Relaxed structures: Fm-3m Li2O(111) on F-43m CdSe(111)A

7 cells of Li2O(111) on 4 of CdSe(111)A, with [3-1-2] along [10-1]; the film is strained by +1.2% and +1.2% in the plane and −0.4% along its normal. The learned potential PET-MAD placed the film on the substrate, for up to three pairs of terminations. DFT then relaxed up to 6 Å on each side of the interface, with the rest of the substrate held and the rest of the film rigid, and the same atoms of each slab alone.

The interface (28 Cd, 98 Li, 49 O and 28 Se atoms), relaxed in r2SCAN+rVV10:
203
Lattice="8.6421 0 0 -4.3211 7.4843 0 0 0 56" pbc="T T F"
Cd 6.511 1.247 7.188
Se -2.156 6.238 8.001
Se -0.074 2.449 8.23
Se 4.425 2.437 8.211
Se 2.169 6.333 8.209
Cd 2.185 3.738 8.899
Cd -2.152 3.948 9.196
Cd -4.14 7.378 9.197
Cd -0.165 7.38 9.189
Se 2.161 3.742 11.615
Se -2.161 3.747 11.816
Se -4.319 7.482 11.815
Se -0.003 7.481 11.811
Cd 2.161 1.247 12.631
Cd 6.482 1.247 12.631
Cd 0 4.989 12.631
Cd 4.321 4.989 12.631
Se 2.161 1.247 15.277
Se 6.482 1.247 15.277
Se 0 4.989 15.277
Se 4.321 4.989 15.277
Cd 0 2.495 16.159
Cd 4.321 2.495 16.159
Cd -2.16 6.237 16.159
Cd 2.16 6.237 16.159
Se 0 2.495 18.805
Se 4.321 2.495 18.805
Se -2.16 6.237 18.805
Se 2.16 6.237 18.805
Cd 0 0 19.687
Cd 4.321 0 19.687
Cd -2.16 3.742 19.687
Cd 2.161 3.742 19.687
Se 0 0 22.333
Se 4.321 0 22.333
Se -2.16 3.742 22.333
Se 2.161 3.742 22.333
Cd 2.161 1.247 23.215
Cd 6.482 1.247 23.215
Cd 0 4.989 23.215
Cd 4.321 4.989 23.215
Se 2.179 1.18 25.832
Se 4.268 4.936 25.849
Se 6.491 1.289 25.854
Se -0.015 4.97 25.866
Cd 0.071 2.458 26.726
Cd -2.211 6.183 26.721
Cd 2.137 6.262 26.699
Cd 4.287 2.446 26.767
Se 2.372 6.521 29.309
Se 0.202 2.307 29.366
Se 4.274 2.363 29.43
Cd -2.006 3.61 29.435
Se -2.459 6.165 29.355
Cd 2.152 4.024 29.931
Cd -0.091 7.015 29.926
Li -4.028 7.386 31.635
Li 3.346 1.088 31.942
Li 6.495 1.948 31.911
Li 0.761 2.874 31.892
Li 4.164 4.095 31.902
Li -1.645 5.223 31.869
Li 1.731 6.324 31.859
O 2.163 4.42 32.32
O -0.259 6.681 32.309
O -0.973 3.429 32.534
O 7.119 0.211 32.611
O 1.534 1.284 32.594
O 5.261 5.532 32.606
O 4.641 2.356 32.651
Li 0.311 4.828 33.033
Li 5.265 0.596 33.182
Li 2.764 2.738 33.194
Li 5.884 3.747 33.248
Li 3.52 5.98 33.189
Li -2.263 7.015 33.157
Li -0.311 1.539 33.251
Li 7.08 0.193 34.534
Li 1.564 1.293 34.521
Li 4.626 2.349 34.539
Li -0.903 3.423 34.486
Li 2.166 4.511 34.485
Li 5.279 5.533 34.529
Li -0.309 6.626 34.461
O 0.328 4.859 35.09
O -2.136 6.98 35.145
O 5.237 0.547 35.161
O -0.3 1.635 35.18
O 2.771 2.732 35.161
O 5.886 3.772 35.194
O 3.397 5.901 35.153
Li 3.405 0.911 35.81
Li 6.496 2 35.813
Li 0.936 3.067 35.804
Li 4.015 4.134 35.815
Li -1.523 5.199 35.805
Li 1.537 6.267 35.808
Li -4.002 7.338 35.802
Li 5.255 0.567 37.118
Li -0.3 1.636 37.118
Li 2.786 2.705 37.118
Li 5.873 3.774 37.118
Li 0.317 4.843 37.118
Li 3.404 5.913 37.118
Li -2.152 6.982 37.118
O 3.404 0.923 37.774
O 6.49 1.992 37.774
O 0.934 3.062 37.774
O 4.021 4.131 37.774
O -1.535 5.2 37.774
O 1.552 6.269 37.774
O -4.004 7.338 37.774
Li 7.107 0.21 38.431
Li 1.552 1.28 38.431
Li 4.638 2.349 38.431
Li -0.917 3.418 38.431
Li 2.169 4.487 38.431
Li 5.255 5.556 38.431
Li -0.3 6.626 38.431
Li 3.404 0.923 39.743
Li 6.49 1.992 39.743
Li 0.934 3.062 39.743
Li 4.021 4.131 39.743
Li -1.535 5.2 39.743
Li 1.552 6.269 39.743
Li -4.004 7.338 39.743
O 7.107 0.21 40.399
O 1.552 1.28 40.399
O 4.638 2.349 40.399
O -0.917 3.418 40.399
O 2.169 4.487 40.399
O 5.255 5.556 40.399
O -0.3 6.626 40.399
Li 5.255 0.567 41.056
Li -0.3 1.636 41.056
Li 2.786 2.705 41.056
Li 5.873 3.774 41.056
Li 0.317 4.843 41.056
Li 3.404 5.913 41.056
Li -2.152 6.982 41.056
Li 7.107 0.21 42.368
Li 1.552 1.28 42.368
Li 4.638 2.349 42.368
Li -0.917 3.418 42.368
Li 2.169 4.487 42.368
Li 5.255 5.556 42.368
Li -0.3 6.626 42.368
O 5.255 0.567 43.025
O -0.3 1.636 43.025
O 2.786 2.705 43.025
O 5.873 3.774 43.025
O 0.317 4.843 43.025
O 3.404 5.913 43.025
O -2.152 6.982 43.025
Li 3.404 0.923 43.681
Li 6.49 1.992 43.681
Li 0.934 3.062 43.681
Li 4.021 4.131 43.681
Li -1.535 5.2 43.681
Li 1.552 6.269 43.681
Li -4.004 7.338 43.681
Li 5.257 0.567 44.98
Li -0.299 1.636 44.98
Li 2.788 2.706 44.98
Li 5.874 3.775 44.98
Li 0.319 4.844 44.98
Li 3.405 5.913 44.98
Li -2.151 6.982 44.98
O 3.407 0.927 45.624
O 6.493 1.996 45.624
O 0.937 3.065 45.624
O 4.024 4.135 45.624
O -1.532 5.204 45.624
O 1.555 6.273 45.624
O -4.001 7.342 45.624
Li 7.109 0.209 46.275
Li 1.553 1.278 46.275
Li 4.639 2.347 46.275
Li -0.916 3.416 46.275
Li 2.17 4.486 46.275
Li 5.257 5.555 46.275
Li -0.299 6.624 46.275
Li 3.404 0.927 47.58
Li 6.491 1.996 47.58
Li 0.935 3.065 47.58
Li 4.021 4.134 47.58
Li -1.534 5.204 47.58
Li 1.552 6.273 47.58
Li -4.003 7.342 47.58
O 7.11 0.211 48.234
O 1.554 1.281 48.234
O 4.64 2.35 48.234
O -0.915 3.419 48.234
O 2.171 4.488 48.234
O 5.258 5.557 48.234
O -0.298 6.627 48.234
Li 5.256 0.566 48.852
Li -0.299 1.635 48.852
Li 2.787 2.704 48.852
Li 5.874 3.773 48.852
Li 0.318 4.843 48.852
Li 3.405 5.912 48.852
Li -2.151 6.981 48.852

The strained slab of Fm-3m Li2O(111) alone (98 Li and 49 O atoms), relaxed in r2SCAN+rVV10:
147
Lattice="8.6421 0 0 -4.3211 7.4843 0 0 0 30.24" pbc="T T F"
Li 3.406 0.918 6.667
Li 6.493 1.987 6.667
Li 0.937 3.057 6.667
Li 4.024 4.126 6.667
Li -1.532 5.195 6.667
Li 1.554 6.264 6.667
Li -4.001 7.333 6.667
O 7.112 0.204 7.285
O 1.556 1.273 7.285
O 4.643 2.343 7.285
O -0.913 3.412 7.285
O 2.173 4.481 7.285
O 5.26 5.55 7.285
O -0.296 6.619 7.285
Li 5.258 0.562 7.94
Li -0.297 1.631 7.94
Li 2.789 2.7 7.94
Li 5.876 3.769 7.94
Li 0.32 4.838 7.94
Li 3.407 5.908 7.94
Li -2.149 6.977 7.94
Li 7.11 0.205 9.244
Li 1.554 1.275 9.244
Li 4.641 2.344 9.244
Li -0.915 3.413 9.244
Li 2.171 4.482 9.244
Li 5.258 5.551 9.244
Li -0.298 6.62 9.244
O 5.259 0.561 9.896
O -0.296 1.631 9.896
O 2.79 2.7 9.896
O 5.877 3.769 9.896
O 0.321 4.838 9.896
O 3.407 5.907 9.896
O -2.148 6.976 9.896
Li 3.406 0.918 10.54
Li 6.492 1.987 10.54
Li 0.937 3.057 10.54
Li 4.023 4.126 10.54
Li -1.532 5.195 10.54
Li 1.554 6.264 10.54
Li -4.001 7.333 10.54
Li 5.258 0.562 11.838
Li -0.298 1.631 11.838
Li 2.789 2.7 11.838
Li 5.875 3.77 11.838
Li 0.319 4.839 11.838
Li 3.406 5.908 11.838
Li -2.15 6.977 11.838
O 3.406 0.918 12.495
O 6.492 1.988 12.495
O 0.937 3.057 12.495
O 4.023 4.126 12.495
O -1.532 5.195 12.495
O 1.554 6.264 12.495
O -4.002 7.333 12.495
Li 7.11 0.206 13.151
Li 1.554 1.275 13.151
Li 4.64 2.344 13.151
Li -0.915 3.413 13.151
Li 2.171 4.482 13.151
Li 5.258 5.551 13.151
Li -0.298 6.621 13.151
Li 3.406 0.918 14.464
Li 6.492 1.988 14.464
Li 0.937 3.057 14.464
Li 4.023 4.126 14.464
Li -1.532 5.195 14.464
Li 1.554 6.264 14.464
Li -4.002 7.333 14.464
O 7.11 0.206 15.12
O 1.554 1.275 15.12
O 4.64 2.344 15.12
O -0.915 3.413 15.12
O 2.171 4.482 15.12
O 5.258 5.551 15.12
O -0.298 6.621 15.12
Li 5.258 0.562 15.776
Li -0.298 1.631 15.776
Li 2.789 2.7 15.776
Li 5.875 3.77 15.776
Li 0.319 4.839 15.776
Li 3.406 5.908 15.776
Li -2.15 6.977 15.776
Li 7.11 0.206 17.089
Li 1.554 1.275 17.089
Li 4.64 2.344 17.089
Li -0.915 3.413 17.089
Li 2.171 4.482 17.089
Li 5.258 5.551 17.089
Li -0.298 6.621 17.089
O 5.258 0.562 17.745
O -0.298 1.631 17.745
O 2.789 2.7 17.745
O 5.875 3.77 17.745
O 0.319 4.839 17.745
O 3.406 5.908 17.745
O -2.15 6.977 17.745
Li 3.406 0.918 18.401
Li 6.492 1.988 18.401
Li 0.937 3.057 18.401
Li 4.023 4.126 18.401
Li -1.532 5.195 18.401
Li 1.554 6.264 18.401
Li -4.002 7.333 18.401
Li 5.259 0.563 19.701
Li -0.296 1.632 19.701
Li 2.79 2.701 19.701
Li 5.877 3.77 19.701
Li 0.321 4.839 19.701
Li 3.407 5.908 19.701
Li -2.148 6.978 19.701
O 3.409 0.922 20.344
O 6.495 1.991 20.344
O 0.94 3.061 20.344
O 4.026 4.13 20.344
O -1.529 5.199 20.344
O 1.557 6.268 20.344
O -3.999 7.337 20.344
Li 7.111 0.204 20.995
Li 1.555 1.273 20.995
Li 4.642 2.342 20.995
Li -0.914 3.412 20.995
Li 2.172 4.481 20.995
Li 5.259 5.55 20.995
Li -0.297 6.619 20.995
Li 3.406 0.922 22.301
Li 6.493 1.991 22.301
Li 0.937 3.06 22.301
Li 4.024 4.13 22.301
Li -1.532 5.199 22.301
Li 1.555 6.268 22.301
Li -4.001 7.337 22.301
O 7.112 0.207 22.955
O 1.556 1.276 22.955
O 4.643 2.345 22.955
O -0.913 3.414 22.955
O 2.174 4.483 22.955
O 5.26 5.553 22.955
O -0.296 6.622 22.955
Li 5.259 0.561 23.573
Li -0.297 1.63 23.573
Li 2.79 2.699 23.573
Li 5.876 3.769 23.573
Li 0.32 4.838 23.573
Li 3.407 5.907 23.573
Li -2.149 6.976 23.573

The interface (28 Cd, 98 Li, 49 O and 28 Se atoms), relaxed in r2SCAN+rVV10:
203
Lattice="8.6421 0 0 -4.3211 7.4843 0 0 0 57.6" pbc="T T F"
Se 4.333 2.441 7.071
Se -2.095 6.274 7.075
Se 2.122 6.269 7.075
Cd 4.337 0.007 8.143
Cd 2.609 3.998 8.169
Cd 6.061 3.998 8.162
Cd 4.332 6.992 8.163
Se 0.007 0.017 10.754
Se 4.327 0.004 10.8
Se -2.147 3.741 10.756
Se 2.156 3.742 10.758
Cd 2.181 1.246 11.646
Cd 6.475 1.244 11.645
Cd 0.003 5.009 11.646
Cd 4.327 4.996 11.66
Se 2.161 1.247 14.296
Se 6.482 1.247 14.296
Se 0 4.989 14.296
Se 4.321 4.989 14.296
Cd 0 2.495 15.178
Cd 4.321 2.495 15.178
Cd -2.16 6.237 15.178
Cd 2.16 6.237 15.178
Se 0 2.495 17.824
Se 4.321 2.495 17.824
Se -2.16 6.237 17.824
Se 2.16 6.237 17.824
Cd 0 0 18.706
Cd 4.321 0 18.706
Cd -2.16 3.742 18.706
Cd 2.161 3.742 18.706
Se 0 0 21.352
Se 4.321 0 21.352
Se -2.16 3.742 21.352
Se 2.161 3.742 21.352
Cd 2.161 1.247 22.234
Cd 6.482 1.247 22.234
Cd 0 4.989 22.234
Cd 4.321 4.989 22.234
Se 2.161 1.247 24.88
Se 6.482 1.247 24.88
Se 0 4.989 24.88
Se 4.321 4.989 24.88
Cd 0 2.499 25.612
Cd -2.155 6.23 25.739
Cd 2.159 6.231 25.742
Cd 4.327 2.521 25.941
Se 0.033 2.336 28.184
Se -2.054 6.09 28.399
Se 2.111 6.082 28.398
Cd 4.344 7.316 28.517
Se 4.369 2.685 28.746
Cd 4.355 0.089 28.904
Cd 1.914 3.61 29.649
Cd -1.789 3.641 29.664
Se 0.081 4.26 31.349
Li -0.446 2.705 33.521
Li 0.143 5.881 33.545
Li 1.994 0.547 33.611
Li 5.085 1.619 33.604
Li 2.574 3.756 33.591
Li 5.702 4.83 33.619
Li 3.226 6.965 33.608
O 3.846 0.196 34.212
O 6.93 1.259 34.207
O 1.385 2.324 34.245
O 4.463 3.4 34.202
O 1.996 5.537 34.233
O -3.563 6.609 34.21
O -1.114 4.477 34.282
Li 0.136 0.927 34.87
Li 3.227 1.981 34.873
Li 6.339 3.036 34.873
Li 0.74 4.113 34.895
Li 3.838 5.174 34.869
Li -1.694 6.252 34.885
Li 1.364 7.306 34.87
Li 3.847 0.199 36.194
Li 6.928 1.254 36.189
Li 1.381 2.328 36.199
Li 4.471 3.398 36.188
Li -1.101 4.471 36.22
Li 1.996 5.536 36.197
Li -3.564 6.611 36.183
O 0.14 0.903 36.848
O 3.234 1.975 36.849
O 3.849 5.18 36.845
O 1.376 7.319 36.847
O 6.313 3.039 36.851
O 0.76 4.113 36.858
O -1.711 6.257 36.854
Li 1.994 0.547 37.502
Li 5.082 1.618 37.504
Li -0.475 2.681 37.501
Li 2.615 3.755 37.501
Li 5.692 4.829 37.502
Li 0.145 5.898 37.502
Li 3.231 6.964 37.5
Li 0.143 0.905 38.812
Li 3.23 1.974 38.812
Li 6.316 3.043 38.812
Li 0.76 4.113 38.812
Li 3.847 5.182 38.812
Li -1.709 6.251 38.812
Li 1.378 7.32 38.812
O 1.995 0.549 39.469
O 5.081 1.618 39.469
O -0.474 2.687 39.469
O 2.612 3.756 39.469
O 5.699 4.825 39.469
O 0.143 5.894 39.469
O 3.23 6.964 39.469
Li 3.847 0.192 40.125
Li 6.933 1.261 40.125
Li 1.378 2.331 40.125
Li 4.464 3.4 40.125
Li -1.092 4.469 40.125
Li 1.995 5.538 40.125
Li -3.561 6.607 40.125
Li 1.995 0.549 41.438
Li 5.081 1.618 41.438
Li -0.474 2.687 41.438
Li 2.612 3.756 41.438
Li 5.699 4.825 41.438
Li 0.143 5.894 41.438
Li 3.23 6.964 41.438
O 3.847 0.192 42.094
O 6.933 1.261 42.094
O 1.378 2.331 42.094
O 4.464 3.4 42.094
O -1.092 4.469 42.094
O 1.995 5.538 42.094
O -3.561 6.607 42.094
Li 0.143 0.905 42.75
Li 3.23 1.974 42.75
Li 6.316 3.043 42.75
Li 0.76 4.113 42.75
Li 3.847 5.182 42.75
Li -1.709 6.251 42.75
Li 1.378 7.32 42.75
Li 3.847 0.192 44.063
Li 6.933 1.261 44.063
Li 1.378 2.331 44.063
Li 4.464 3.4 44.063
Li -1.092 4.469 44.063
Li 1.995 5.538 44.063
Li -3.561 6.607 44.063
O 0.143 0.905 44.719
O 3.23 1.974 44.719
O 6.316 3.043 44.719
O 0.76 4.113 44.719
O 3.847 5.182 44.719
O -1.709 6.251 44.719
O 1.378 7.32 44.719
Li 1.995 0.549 45.375
Li 5.081 1.618 45.375
Li -0.474 2.687 45.375
Li 2.612 3.756 45.375
Li 5.699 4.825 45.375
Li 0.143 5.894 45.375
Li 3.23 6.964 45.375
Li 0.144 0.904 46.675
Li 3.231 1.973 46.675
Li 6.317 3.042 46.675
Li 0.761 4.112 46.675
Li 3.848 5.181 46.675
Li -1.708 6.25 46.675
Li 1.379 7.319 46.675
O 2 0.548 47.318
O 5.086 1.617 47.318
O -0.469 2.686 47.318
O 2.617 3.755 47.318
O 5.704 4.825 47.318
O 0.148 5.894 47.318
O 3.234 6.963 47.318
Li 3.846 0.19 47.969
Li 6.933 1.26 47.969
Li 1.377 2.329 47.969
Li 4.463 3.398 47.969
Li -1.092 4.467 47.969
Li 1.994 5.536 47.969
Li -3.561 6.605 47.969
Li 1.998 0.55 49.275
Li 5.085 1.619 49.275
Li -0.471 2.688 49.275
Li 2.616 3.757 49.275
Li 5.702 4.827 49.275
Li 0.146 5.896 49.275
Li 3.233 6.965 49.275
O 3.849 0.191 49.929
O 6.935 1.26 49.929
O 1.38 2.329 49.929
O 4.466 3.398 49.929
O -1.09 4.468 49.929
O 1.997 5.537 49.929
O -3.559 6.606 49.929
Li 0.143 0.904 50.547
Li 3.229 1.973 50.547
Li 6.316 3.042 50.547
Li 0.76 4.111 50.547
Li 3.847 5.18 50.547
Li -1.709 6.25 50.547
Li 1.377 7.319 50.547
